Relaxed structures from a DFT study of these cases:
- (tert-butyl)(dimethylamino)dimethylsilane adsorbed on amorphous SiO2 with 4.1 OH per nm²
- the reaction O-H* + SiMe2(tBu)(NMe2) → O-SiMe2(tBu)* + HNMe2 (SiMe2(tBu)(NMe2) = (tert-butyl)(dimethylamino)dimethylsilane) on amorphous SiO2 with 4.1 OH per nm²

They can include metastable forms and reference structures, such as a clean host or a free molecule. Learned potentials proposed many of the starting structures, and made any amorphous part.

A slab (C8H33NO60Si30), relaxed in r2SCAN+rVV10 with the first 34 atoms held:
132
Lattice="12.0481 0 0 -0.1842 12.0409 0 0 0 32.5" pbc="T T F"
H 6.495 8.504 6
H 1.397 2.37 6.221
H 5.891 4.253 6.189
H 11.44 11.547 6.236
O 0.269 11.59 6.618
O 0.771 2.226 6.933
O 8.161 3.645 7.092
H 10.634 4.226 7.212
Si 6.606 3.958 7.436
Si 6.571 8.685 7.449
Si 0.771 0.764 7.654
O 7.192 10.182 7.744
H 2.94 4.14 7.884
Si 9.444 3.98 8.027
O 5.941 2.668 8.148
O 7.549 7.546 8.092
O 5.076 8.57 8.086
O 2.237 0.405 8.21
O 6.488 5.182 8.481
O 9.145 0.083 8.704
O 11.695 0.874 8.784
O 9.067 5.368 8.81
O 3.884 10.753 8.875
O 9.703 2.679 8.951
Si 7.654 6.183 8.968
Si 7.948 10.878 9
Si 3.326 0.06 9.346
Si 10.2 1.178 9.301
Si 4.285 9.267 9.312
O 8.806 9.659 9.647
O 2.968 8.441 9.835
O 6.863 11.426 10.101
O 5.329 9.28 10.562
O 2.308 11.819 10.685
Si 3.014 4.291 9.329
O 3.021 5.887 9.455
O 4.474 1.161 9.661
Si 5.367 2.513 9.67
O 4.38 3.74 9.992
O 1.798 3.587 10.144
O 7.323 6.42 10.536
Si 2.851 7.018 10.563
O 6.534 2.625 10.805
O 10.355 1.099 10.903
O 1.396 6.792 11.245
Si 9.196 9.469 11.212
O 10.685 9.997 11.471
O 11.732 3.274 11.574
O 4.13 7.027 11.576
Si 1.3 3.316 11.665
O 9.001 7.959 11.719
Si 7.107 11.489 11.705
O 9.045 3.176 11.798
Si 10.455 2.356 11.93
Si 4.963 8.396 11.91
O 7.971 0.859 12.025
Si 7.608 2.431 12.01
Si 7.661 7.073 11.971
Si 2.01 0.288 12.139
O 8.176 10.355 12.103
O 1.957 1.923 12.219
O 0.328 11.798 12.367
O 6.406 7.98 12.499
O 1.706 4.592 12.616
Si 1.169 6.135 12.715
O 5.868 11.329 12.732
O 3.975 9.262 12.846
Si 11.427 10.575 12.783
O 7.961 6.028 13.16
O 11.719 6.162 13.328
O 0.243 9.327 13.328
O 2.763 11.629 13.266
O 10.727 1.807 13.421
O 7.103 2.743 13.515
O 1.968 7.195 13.671
O 10.343 11.193 13.844
Si 3.371 10.281 13.95
Si 1.175 8.465 14.339
H 7.975 10.323 14.408
Si 5.951 11.27 14.385
Si 10.274 0.657 14.457
Si 8.308 6.371 14.724
O 8.72 0.922 14.783
O 9.738 7.153 14.755
Si 7.365 1.842 14.87
H 2.229 3.447 14.854
Si 11.241 6.578 14.856
O 2.281 9.505 14.873
O 7.124 10.245 14.857
O 4.566 10.677 14.942
O 6.208 0.721 14.969
H 0.554 2.886 14.976
H 3.161 5.733 15.068
H 7 8.154 15.188
H 4.322 4.455 15.449
O 7.149 7.23 15.434
O 0.169 7.781 15.406
C 1.49 3.016 15.526
O 8.519 4.987 15.558
O 11.197 0.833 15.777
H 1.832 2.022 15.834
O 11.261 5.309 15.839
H 9.444 4.864 15.851
C 3.749 5.286 15.87
H 7.65 3.662 16.064
H 0.103 4.862 16.147
O 7.292 2.756 16.176
H 4.472 6.04 16.194
H 11.127 0.174 16.469
N 1.271 3.904 16.678
H 4.452 2.372 16.877
H 11.49 3.015 17.228
Si 2.702 4.765 17.322
H 1.508 6.921 17.53
C 0.412 3.247 17.673
H 5.671 4.459 17.703
H 3.095 1.727 17.815
C 4.014 2.315 17.876
H 0.847 2.306 18.029
C 2.03 6.256 18.222
H 4.721 1.754 18.498
C 3.768 3.702 18.485
H 0.252 3.907 18.526
C 5.123 4.411 18.645
H 2.841 6.825 18.682
H 5.014 5.429 19.03
H 1.329 5.989 19.016
H 5.746 3.856 19.356
H 2.184 3.021 19.847
C 3.14 3.546 19.875
H 2.979 4.514 20.358
H 3.811 2.967 20.52

A slab (C8H33NO60Si30), relaxed in r2SCAN+rVV10 with the first 34 atoms held:
132
Lattice="12.0481 0 0 -0.1842 12.0409 0 0 0 32.5" pbc="T T F"
H 6.495 8.504 6
H 1.397 2.37 6.221
H 5.891 4.253 6.189
H 11.44 11.547 6.236
O 0.269 11.59 6.618
O 0.771 2.226 6.933
O 8.161 3.645 7.092
H 10.634 4.226 7.212
Si 6.606 3.958 7.436
Si 6.571 8.685 7.449
Si 0.771 0.764 7.654
O 7.192 10.182 7.744
H 2.94 4.14 7.884
Si 9.444 3.98 8.027
O 5.941 2.668 8.148
O 7.549 7.546 8.092
O 5.076 8.57 8.086
O 2.237 0.405 8.21
O 6.488 5.182 8.481
O 9.145 0.083 8.704
O 11.695 0.874 8.784
O 9.067 5.368 8.81
O 3.884 10.753 8.875
O 9.703 2.679 8.951
Si 7.654 6.183 8.968
Si 7.948 10.878 9
Si 3.326 0.06 9.346
Si 10.2 1.178 9.301
Si 4.285 9.267 9.312
O 8.806 9.659 9.647
O 2.968 8.441 9.835
O 6.863 11.426 10.101
O 5.329 9.28 10.562
O 2.308 11.819 10.685
Si 3.013 4.291 9.329
O 3.02 5.887 9.457
O 4.474 1.161 9.661
Si 5.367 2.513 9.67
O 4.379 3.74 9.992
O 1.798 3.586 10.144
O 7.324 6.42 10.536
Si 2.851 7.018 10.564
O 6.534 2.625 10.805
O 10.356 1.099 10.903
O 1.395 6.793 11.246
Si 9.196 9.468 11.212
O 10.686 9.996 11.469
O 11.731 3.274 11.575
O 4.13 7.028 11.576
Si 1.3 3.316 11.664
O 9.002 7.958 11.719
Si 7.107 11.489 11.705
O 9.045 3.175 11.799
Si 10.455 2.355 11.931
Si 4.963 8.396 11.91
O 7.971 0.859 12.024
Si 7.608 2.43 12.01
Si 7.662 7.072 11.971
Si 2.01 0.288 12.139
O 8.177 10.355 12.103
O 1.957 1.923 12.219
O 0.329 11.798 12.366
O 6.406 7.98 12.499
O 1.707 4.593 12.614
Si 1.169 6.136 12.716
O 5.87 11.329 12.733
O 3.977 9.262 12.848
Si 11.428 10.572 12.781
O 7.961 6.028 13.16
O 11.719 6.162 13.331
O 0.245 9.325 13.326
O 2.764 11.629 13.266
O 10.728 1.804 13.421
O 7.103 2.741 13.516
O 1.969 7.194 13.673
O 10.344 11.188 13.842
Si 3.372 10.282 13.95
Si 1.175 8.465 14.34
H 7.972 10.318 14.407
Si 5.951 11.27 14.386
Si 10.276 0.652 14.455
Si 8.307 6.372 14.725
O 8.722 0.917 14.78
H 2.207 3.455 14.836
O 9.737 7.154 14.757
Si 7.369 1.84 14.87
Si 11.241 6.579 14.859
O 2.281 9.506 14.873
O 7.123 10.241 14.858
O 4.565 10.679 14.943
O 6.21 0.72 14.971
H 0.536 2.885 14.973
H 3.151 5.724 15.06
H 7.003 8.158 15.191
H 4.32 4.452 15.433
O 7.147 7.232 15.431
O 0.168 7.784 15.407
C 1.478 3.016 15.513
O 8.516 4.989 15.561
O 11.198 0.824 15.777
H 1.828 2.022 15.812
O 11.26 5.311 15.842
H 9.441 4.868 15.855
C 3.745 5.278 15.859
H 7.656 3.661 16.062
H 0.102 4.861 16.149
O 7.303 2.753 16.176
H 4.464 6.035 16.183
H 11.132 0.157 16.462
N 1.266 3.898 16.671
H 4.457 2.37 16.815
H 11.485 3.01 17.224
Si 2.707 4.745 17.313
H 1.504 6.891 17.558
C 0.409 3.237 17.666
H 5.672 4.455 17.684
H 3.118 1.693 17.754
C 4.031 2.29 17.818
H 0.843 2.292 18.013
C 2.046 6.228 18.235
H 4.75 1.724 18.421
C 3.778 3.663 18.455
H 0.255 3.891 18.524
C 5.13 4.377 18.627
H 2.864 6.802 18.678
H 5.016 5.384 19.039
H 1.367 5.953 19.044
H 5.76 3.807 19.318
H 2.198 2.951 19.805
C 3.154 3.477 19.843
H 2.994 4.433 20.347
H 3.827 2.884 20.473

A slab (C8H33NO60Si30), relaxed in r2SCAN+rVV10 with the first 34 atoms held:
132
Lattice="12.0481 0 0 -0.1842 12.0409 0 0 0 32.5" pbc="T T F"
H 6.495 8.504 6
H 1.397 2.37 6.221
H 5.891 4.253 6.189
H 11.44 11.547 6.236
O 0.269 11.59 6.618
O 0.771 2.226 6.933
O 8.161 3.645 7.092
H 10.634 4.226 7.212
Si 6.606 3.958 7.436
Si 6.571 8.685 7.449
Si 0.771 0.764 7.654
O 7.192 10.182 7.744
H 2.94 4.14 7.884
Si 9.444 3.98 8.027
O 5.941 2.668 8.148
O 7.549 7.546 8.092
O 5.076 8.57 8.086
O 2.237 0.405 8.21
O 6.488 5.182 8.481
O 9.145 0.083 8.704
O 11.695 0.874 8.784
O 9.067 5.368 8.81
O 3.884 10.753 8.875
O 9.703 2.679 8.951
Si 7.654 6.183 8.968
Si 7.948 10.878 9
Si 3.326 0.06 9.346
Si 10.2 1.178 9.301
Si 4.285 9.267 9.312
O 8.806 9.659 9.647
O 2.968 8.441 9.835
O 6.863 11.426 10.101
O 5.329 9.28 10.562
O 2.308 11.819 10.685
Si 3.012 4.291 9.33
O 2.992 5.886 9.472
O 4.47 1.166 9.662
Si 5.366 2.517 9.671
O 4.385 3.75 9.987
O 1.807 3.571 10.145
O 7.321 6.415 10.536
Si 2.843 7.023 10.578
O 6.531 2.626 10.81
O 10.359 1.096 10.902
Si 9.196 9.47 11.214
O 1.399 6.803 11.292
O 10.686 9.986 11.498
O 11.733 3.28 11.558
O 4.13 7.03 11.579
Si 1.302 3.307 11.663
O 8.999 7.957 11.712
Si 7.111 11.494 11.704
O 9.05 3.181 11.779
Si 10.458 2.361 11.918
Si 4.96 8.4 11.91
O 7.976 0.863 12.023
Si 7.615 2.435 12.006
Si 7.653 7.081 11.965
Si 2.012 0.278 12.141
O 8.182 10.362 12.103
O 1.947 1.911 12.22
O 0.338 11.775 12.374
O 6.407 7.999 12.486
O 1.71 4.576 12.621
O 5.871 11.341 12.732
Si 1.184 6.117 12.752
Si 11.44 10.556 12.806
O 3.974 9.258 12.855
O 7.934 6.055 13.175
O 0.252 9.3 13.349
O 2.772 11.62 13.263
O 10.736 1.817 13.406
O 11.728 6.12 13.378
O 7.14 2.748 13.52
O 1.977 7.164 13.725
O 10.386 11.194 13.888
Si 3.378 10.279 13.961
H 3.662 2.578 14.291
Si 1.187 8.448 14.371
Si 5.962 11.286 14.383
Si 10.326 0.677 14.469
H 8.023 10.42 14.489
Si 8.236 6.498 14.726
O 9.705 7.219 14.729
O 8.767 0.922 14.795
H 1.14 2.916 14.838
O 7.142 10.263 14.85
Si 7.416 1.847 14.871
H 3.84 4.214 14.942
Si 11.188 6.619 14.851
O 2.29 9.501 14.889
O 4.581 10.685 14.941
O 6.255 0.727 14.977
H 7.055 8.405 15.108
C 3.845 3.153 15.208
O 7.123 7.465 15.344
O 0.153 7.77 15.426
H 2.304 0.852 15.538
H 4.847 2.903 15.561
H 1.526 4.462 15.613
O 8.332 5.163 15.653
O 11.264 0.91 15.765
C 1.439 3.381 15.785
O 11.055 5.368 15.884
H 7.58 3.72 16.032
H 11.782 4.74 15.984
H 9.24 4.998 15.964
O 7.37 2.772 16.17
H 5.266 5.768 16.183
H 2.877 6.561 16.209
H 11.479 0.172 16.337
C 2.785 2.838 16.269
C 2.676 1.321 16.457
H 0.644 3.169 16.509
H 3.646 0.875 16.686
H 1.982 1.058 17.263
C 5.162 5.638 17.27
C 2.881 6.373 17.296
H 5.85 4.853 17.583
H 1.861 6.132 17.601
N 3.803 5.32 17.663
H 5.488 6.578 17.731
H 3.156 7.318 17.783
Si 3.288 3.687 17.906
H 5.504 2.527 17.967
C 4.693 2.726 18.671
H 0.981 4.305 18.707
H 4.33 1.763 19.039
C 1.811 3.689 19.06
H 1.426 2.675 19.196
H 5.111 3.269 19.522
H 2.103 4.067 20.042

A slab (C8H33NO60Si30), relaxed in r2SCAN+rVV10 with the first 34 atoms held:
132
Lattice="12.0481 0 0 -0.1842 12.0409 0 0 0 32.5" pbc="T T F"
H 6.495 8.504 6
H 1.397 2.37 6.221
H 5.891 4.253 6.189
H 11.44 11.547 6.236
O 0.269 11.59 6.618
O 0.771 2.226 6.933
O 8.161 3.645 7.092
H 10.634 4.226 7.212
Si 6.606 3.958 7.436
Si 6.571 8.685 7.449
Si 0.771 0.764 7.654
O 7.192 10.182 7.744
H 2.94 4.14 7.884
Si 9.444 3.98 8.027
O 5.941 2.668 8.148
O 7.549 7.546 8.092
O 5.076 8.57 8.086
O 2.237 0.405 8.21
O 6.488 5.182 8.481
O 9.145 0.083 8.704
O 11.695 0.874 8.784
O 9.067 5.368 8.81
O 3.884 10.753 8.875
O 9.703 2.679 8.951
Si 7.654 6.183 8.968
Si 7.948 10.878 9
Si 3.326 0.06 9.346
Si 10.2 1.178 9.301
Si 4.285 9.267 9.312
O 8.806 9.659 9.647
O 2.968 8.441 9.835
O 6.863 11.426 10.101
O 5.329 9.28 10.562
O 2.308 11.819 10.685
Si 3.013 4.291 9.33
O 3.02 5.887 9.457
O 4.473 1.161 9.661
Si 5.367 2.513 9.669
O 4.38 3.74 9.992
O 1.799 3.588 10.149
O 7.322 6.418 10.537
Si 2.852 7.018 10.565
O 6.535 2.621 10.804
O 10.353 1.094 10.903
Si 9.199 9.467 11.211
O 1.398 6.792 11.251
O 10.69 9.988 11.471
O 11.732 3.266 11.579
O 4.131 7.028 11.577
Si 1.3 3.313 11.668
O 9.001 7.956 11.716
Si 7.109 11.486 11.705
O 9.046 3.173 11.795
Si 10.453 2.348 11.933
Si 4.962 8.398 11.911
O 7.967 0.858 12.038
Si 7.608 2.431 12.009
Si 7.659 7.075 11.969
Si 2.011 0.285 12.14
O 8.181 10.355 12.1
O 1.959 1.922 12.223
O 0.331 11.794 12.367
O 6.406 7.985 12.496
O 1.702 4.588 12.623
Si 1.17 6.135 12.72
O 5.87 11.324 12.733
O 3.975 9.262 12.848
Si 11.428 10.571 12.784
O 7.953 6.036 13.165
O 11.717 6.159 13.331
O 0.244 9.323 13.334
O 2.766 11.629 13.267
O 10.718 1.797 13.423
O 7.107 2.755 13.513
O 1.968 7.19 13.681
O 10.339 11.194 13.832
Si 3.373 10.281 13.953
Si 1.177 8.465 14.347
Si 5.955 11.274 14.385
Si 10.277 0.642 14.469
H 8.005 10.37 14.488
Si 8.289 6.411 14.724
O 9.731 7.169 14.748
O 8.735 0.958 14.816
Si 7.366 1.857 14.869
H 2.164 3.394 14.853
Si 11.231 6.589 14.851
O 2.288 9.501 14.877
O 7.127 10.253 14.869
O 4.571 10.679 14.942
O 6.216 0.728 14.959
H 0.475 2.894 14.969
H 3.155 5.639 15.068
H 7.021 8.231 15.175
O 7.14 7.299 15.409
O 0.17 7.774 15.411
C 1.414 2.981 15.524
H 4.292 4.34 15.452
O 8.47 5.039 15.589
O 11.198 0.641 15.797
H 1.724 1.972 15.817
O 11.228 5.317 15.838
H 9.392 4.909 15.881
C 3.737 5.184 15.871
H 7.61 3.695 16.051
H 0.061 4.878 16.141
O 7.279 2.779 16.17
H 4.474 5.926 16.189
H 11.089 1.346 16.438
N 1.23 3.865 16.684
H 4.403 2.28 16.867
H 11.378 3.154 17.26
Si 2.683 4.691 17.327
H 1.539 6.873 17.531
C 0.345 3.244 17.671
H 5.637 4.343 17.75
H 3.019 1.642 17.769
C 3.947 2.213 17.858
H 0.692 2.248 17.973
C 2.048 6.199 18.224
H 4.632 1.628 18.482
C 3.714 3.593 18.488
H 0.264 3.868 18.561
C 5.076 4.28 18.683
H 2.876 6.751 18.675
H 1.346 5.957 19.025
H 4.974 5.289 19.092
H 5.682 3.699 19.387
H 2.106 2.897 19.813
C 3.062 3.42 19.865
H 2.895 4.38 20.36
H 3.72 2.829 20.513

A slab (C8H33NO60Si30), relaxed in r2SCAN+rVV10 with the first 34 atoms held:
132
Lattice="12.0481 0 0 -0.1842 12.0409 0 0 0 32.5" pbc="T T F"
H 6.495 8.504 6
H 1.397 2.37 6.221
H 5.891 4.253 6.189
H 11.44 11.547 6.236
O 0.269 11.59 6.618
O 0.771 2.226 6.933
O 8.161 3.645 7.092
H 10.634 4.226 7.212
Si 6.606 3.958 7.436
Si 6.571 8.685 7.449
Si 0.771 0.764 7.654
O 7.192 10.182 7.744
H 2.94 4.14 7.884
Si 9.444 3.98 8.027
O 5.941 2.668 8.148
O 7.549 7.546 8.092
O 5.076 8.57 8.086
O 2.237 0.405 8.21
O 6.488 5.182 8.481
O 9.145 0.083 8.704
O 11.695 0.874 8.784
O 9.067 5.368 8.81
O 3.884 10.753 8.875
O 9.703 2.679 8.951
Si 7.654 6.183 8.968
Si 7.948 10.878 9
Si 3.326 0.06 9.346
Si 10.2 1.178 9.301
Si 4.285 9.267 9.312
O 8.806 9.659 9.647
O 2.968 8.441 9.835
O 6.863 11.426 10.101
O 5.329 9.28 10.562
O 2.308 11.819 10.685
Si 3.013 4.294 9.329
O 3 5.889 9.468
O 4.471 1.165 9.661
Si 5.366 2.516 9.671
O 4.384 3.749 9.988
O 1.805 3.581 10.145
O 7.316 6.423 10.534
Si 2.848 7.022 10.577
O 6.526 2.627 10.817
O 10.352 1.095 10.901
Si 9.197 9.471 11.214
O 1.407 6.798 11.291
O 11.728 3.279 11.546
O 10.684 9.996 11.49
O 4.134 7.029 11.579
Si 1.296 3.31 11.661
O 8.998 7.959 11.715
Si 7.108 11.489 11.705
O 9.043 3.179 11.78
Si 10.454 2.362 11.913
Si 4.959 8.403 11.912
O 7.965 0.861 12.029
Si 7.61 2.433 12.013
Si 7.65 7.083 11.963
Si 2.015 0.285 12.141
O 8.183 10.362 12.105
O 1.949 1.918 12.218
O 0.342 11.779 12.369
O 6.405 8 12.494
O 1.698 4.573 12.629
O 5.87 11.317 12.732
Si 1.185 6.12 12.754
O 3.963 9.259 12.848
Si 11.439 10.564 12.8
O 7.929 6.041 13.16
O 0.242 9.297 13.33
O 2.776 11.635 13.268
O 10.735 1.821 13.399
O 11.723 6.134 13.363
O 7.145 2.743 13.533
O 1.974 7.169 13.729
O 10.392 11.203 13.885
Si 3.37 10.284 13.954
H 4.014 4.264 14.275
Si 1.175 8.456 14.359
Si 5.959 11.262 14.384
Si 10.329 0.685 14.466
H 8.01 10.376 14.491
Si 8.239 6.441 14.717
O 9.694 7.187 14.732
O 8.767 0.898 14.795
Si 11.189 6.614 14.842
Si 7.415 1.824 14.873
O 2.27 9.516 14.875
O 7.129 10.23 14.858
O 4.573 10.67 14.941
O 6.251 0.709 14.963
H 4.204 5.796 15.138
H 7.014 8.302 15.14
H 1.708 3.9 15.217
C 4.331 4.712 15.225
H 5.398 4.507 15.341
O 7.108 7.366 15.377
O 0.141 7.778 15.415
H 3.512 2.147 15.495
O 8.372 5.084 15.606
O 11.281 0.953 15.746
H 9.28 4.929 15.92
O 11.088 5.352 15.866
H 1.859 5.476 16.04
H 7.601 3.664 16.077
C 2.035 4.399 16.139
H 11.879 4.839 16.069
O 7.377 2.719 16.193
C 3.523 4.127 16.391
H 11.198 0.398 16.522
C 3.749 2.614 16.46
H 3.665 7.98 16.466
H 4.789 2.371 16.689
H 1.421 4.018 16.966
H 5.194 7.381 17.119
H 3.116 2.145 17.217
C 4.183 7.684 17.391
H 6.397 5.489 17.46
H 1.521 7.31 17.675
Si 4.016 4.977 18.031
H 4.255 8.583 18.018
N 3.49 6.623 18.094
H 6.236 3.904 18.21
C 5.87 4.933 18.237
C 2.166 7.019 18.519
H 1.67 6.209 19.055
H 6.146 5.368 19.201
H 2.218 7.883 19.196
H 2.145 3.853 19.292
C 3.208 4.047 19.443
H 3.698 3.079 19.573
H 3.316 4.6 20.379

A slab (C8H33NO60Si30), relaxed in r2SCAN+rVV10 with the first 34 atoms held:
132
Lattice="12.0481 0 0 -0.1842 12.0409 0 0 0 32.5" pbc="T T F"
H 6.495 8.504 6
H 1.397 2.37 6.221
H 5.891 4.253 6.189
H 11.44 11.547 6.236
O 0.269 11.59 6.618
O 0.771 2.226 6.933
O 8.161 3.645 7.092
H 10.634 4.226 7.212
Si 6.606 3.958 7.436
Si 6.571 8.685 7.449
Si 0.771 0.764 7.654
O 7.192 10.182 7.744
H 2.94 4.14 7.884
Si 9.444 3.98 8.027
O 5.941 2.668 8.148
O 7.549 7.546 8.092
O 5.076 8.57 8.086
O 2.237 0.405 8.21
O 6.488 5.182 8.481
O 9.145 0.083 8.704
O 11.695 0.874 8.784
O 9.067 5.368 8.81
O 3.884 10.753 8.875
O 9.703 2.679 8.951
Si 7.654 6.183 8.968
Si 7.948 10.878 9
Si 3.326 0.06 9.346
Si 10.2 1.178 9.301
Si 4.285 9.267 9.312
O 8.806 9.659 9.647
O 2.968 8.441 9.835
O 6.863 11.426 10.101
O 5.329 9.28 10.562
O 2.308 11.819 10.685
Si 3.013 4.293 9.329
O 2.999 5.889 9.468
O 4.471 1.166 9.661
Si 5.366 2.517 9.671
O 4.383 3.749 9.988
O 1.805 3.58 10.145
O 7.317 6.423 10.534
Si 2.848 7.022 10.577
O 6.526 2.628 10.816
O 10.353 1.095 10.902
Si 9.198 9.471 11.214
O 1.407 6.8 11.292
O 11.729 3.279 11.548
O 10.685 9.994 11.489
O 4.134 7.029 11.578
Si 1.297 3.31 11.661
O 8.998 7.959 11.716
Si 7.109 11.489 11.705
O 9.044 3.179 11.78
Si 10.454 2.362 11.915
Si 4.959 8.403 11.912
O 7.966 0.861 12.027
Si 7.61 2.433 12.012
Si 7.65 7.083 11.963
Si 2.015 0.285 12.141
O 8.185 10.363 12.104
O 1.949 1.918 12.218
O 0.343 11.778 12.368
O 6.405 8 12.493
O 1.699 4.574 12.627
O 5.871 11.318 12.732
Si 1.186 6.12 12.754
O 3.963 9.26 12.848
Si 11.44 10.562 12.798
O 7.929 6.042 13.161
O 0.243 9.296 13.329
O 2.777 11.636 13.267
O 10.736 1.819 13.401
O 11.725 6.134 13.365
O 7.144 2.742 13.532
O 1.976 7.17 13.728
O 10.392 11.2 13.883
Si 3.372 10.285 13.954
H 4.02 4.317 14.253
Si 1.177 8.456 14.359
Si 5.96 11.263 14.384
Si 10.328 0.681 14.464
H 8.012 10.38 14.491
Si 8.241 6.442 14.718
O 9.696 7.188 14.732
O 8.765 0.894 14.79
Si 11.191 6.615 14.844
Si 7.416 1.823 14.872
O 2.271 9.518 14.874
O 7.132 10.233 14.859
O 4.575 10.67 14.941
O 6.251 0.71 14.964
H 4.215 5.831 15.146
H 7.018 8.305 15.142
H 1.712 3.929 15.193
C 4.339 4.746 15.213
H 5.405 4.536 15.325
H 3.526 2.179 15.433
O 7.11 7.368 15.378
O 0.143 7.779 15.416
O 8.374 5.086 15.606
O 11.279 0.944 15.747
H 9.282 4.933 15.924
O 11.089 5.355 15.869
H 1.864 5.495 16.036
H 7.607 3.666 16.071
C 2.041 4.417 16.12
H 11.88 4.844 16.077
O 7.384 2.721 16.19
C 3.755 2.627 16.409
C 3.529 4.141 16.367
H 11.227 0.357 16.502
H 3.612 7.987 16.492
H 4.792 2.378 16.644
H 1.43 4.025 16.944
H 5.156 7.393 17.115
H 3.113 2.143 17.151
C 4.147 7.683 17.406
H 6.392 5.523 17.461
H 1.495 7.285 17.717
Si 4.018 4.969 18.02
H 4.22 8.575 18.043
N 3.474 6.608 18.104
H 6.249 3.917 18.168
C 5.872 4.94 18.224
C 2.152 6.988 18.55
H 1.667 6.168 19.08
H 6.144 5.351 19.199
H 2.206 7.844 19.237
H 2.154 3.831 19.28
C 3.222 4.01 19.419
H 3.704 3.034 19.513
H 3.352 4.534 20.369

A slab (C6H26O60Si30), relaxed in r2SCAN+rVV10 with the first 34 atoms held:
122
Lattice="12.0481 0 0 -0.1842 12.0409 0 0 0 32.5" pbc="T T F"
H 6.495 8.504 6
H 1.397 2.37 6.221
H 5.891 4.253 6.189
H 11.44 11.547 6.236
O 0.269 11.591 6.618
O 0.771 2.226 6.933
O 8.161 3.645 7.092
H 10.633 4.226 7.212
Si 6.606 3.958 7.436
Si 6.571 8.685 7.449
Si 0.771 0.764 7.654
O 7.192 10.182 7.744
H 2.94 4.14 7.884
Si 9.444 3.98 8.027
O 5.941 2.668 8.148
O 7.549 7.546 8.092
O 5.076 8.57 8.086
O 2.237 0.405 8.21
O 6.488 5.182 8.481
O 9.145 0.083 8.704
O 11.695 0.874 8.784
O 9.067 5.368 8.81
O 3.884 10.753 8.875
O 9.703 2.679 8.951
Si 7.654 6.183 8.968
Si 7.948 10.878 9.001
Si 3.326 0.06 9.347
Si 10.2 1.178 9.301
Si 4.285 9.267 9.312
O 8.806 9.659 9.647
O 2.968 8.441 9.835
O 6.863 11.426 10.101
O 5.329 9.28 10.562
O 2.308 11.819 10.685
Si 3.013 4.297 9.333
O 3.003 5.893 9.47
O 4.471 1.165 9.661
Si 5.368 2.515 9.671
O 4.384 3.748 9.987
O 1.804 3.603 10.164
O 7.318 6.42 10.535
Si 2.848 7.024 10.582
O 6.531 2.623 10.814
O 10.354 1.091 10.902
Si 9.206 9.468 11.209
O 1.411 6.796 11.306
O 10.701 9.981 11.468
O 11.731 3.27 11.568
O 4.135 7.033 11.583
Si 1.298 3.317 11.679
O 9.005 7.956 11.711
Si 7.116 11.487 11.704
O 9.051 3.174 11.784
Si 10.457 2.349 11.928
Si 4.963 8.405 11.912
O 7.97 0.859 12.037
Si 7.615 2.432 12.013
Si 7.655 7.085 11.963
Si 2.019 0.289 12.14
O 8.191 10.359 12.097
O 1.961 1.921 12.215
O 0.342 11.791 12.375
O 6.411 8.003 12.49
O 1.685 4.577 12.662
O 5.878 11.318 12.732
Si 1.181 6.127 12.772
O 3.97 9.264 12.847
Si 11.435 10.569 12.781
O 7.932 6.049 13.167
O 0.262 9.318 13.321
O 2.784 11.64 13.264
O 10.73 1.8 13.413
O 11.719 6.16 13.389
O 7.143 2.754 13.528
O 1.971 7.175 13.747
O 10.345 11.191 13.826
Si 3.389 10.294 13.953
Si 1.19 8.483 14.357
Si 5.975 11.277 14.383
Si 10.319 0.65 14.475
H 8.037 10.406 14.503
Si 8.241 6.471 14.718
O 9.693 7.223 14.722
O 8.77 0.937 14.829
H 1.304 2.14 14.808
Si 7.408 1.848 14.879
Si 11.195 6.681 14.856
O 2.295 9.526 14.881
O 7.154 10.259 14.862
O 4.593 10.677 14.939
O 6.248 0.726 14.959
H 7.031 8.339 15.141
O 7.111 7.399 15.369
O 0.149 7.838 15.427
H 2.563 3.124 15.559
O 8.384 5.117 15.613
C 1.557 2.712 15.702
H 0.855 3.55 15.749
O 11.255 0.707 15.757
O 11.14 5.455 15.935
H 1.895 12.032 15.943
H 9.258 5.007 16.017
H 7.57 3.7 16.061
O 7.327 2.762 16.186
H 3.448 0.974 16.471
H 11.907 5.298 16.491
C 2.443 0.636 16.747
C 1.51 1.836 16.959
Si 11.795 1.215 17.234
H 10.67 3.419 17.167
H 2.534 0.025 17.647
C 10.646 2.554 17.832
H 9.615 2.192 17.852
H 0.046 10.939 17.947
H 3.026 2.958 18.031
C 1.986 2.646 18.17
H 1.387 3.549 18.319
C 11.558 11.788 18.374
H 10.525 11.478 18.551
H 10.902 2.893 18.839
H 1.942 2.063 19.095
H -0.041 12.012 19.344
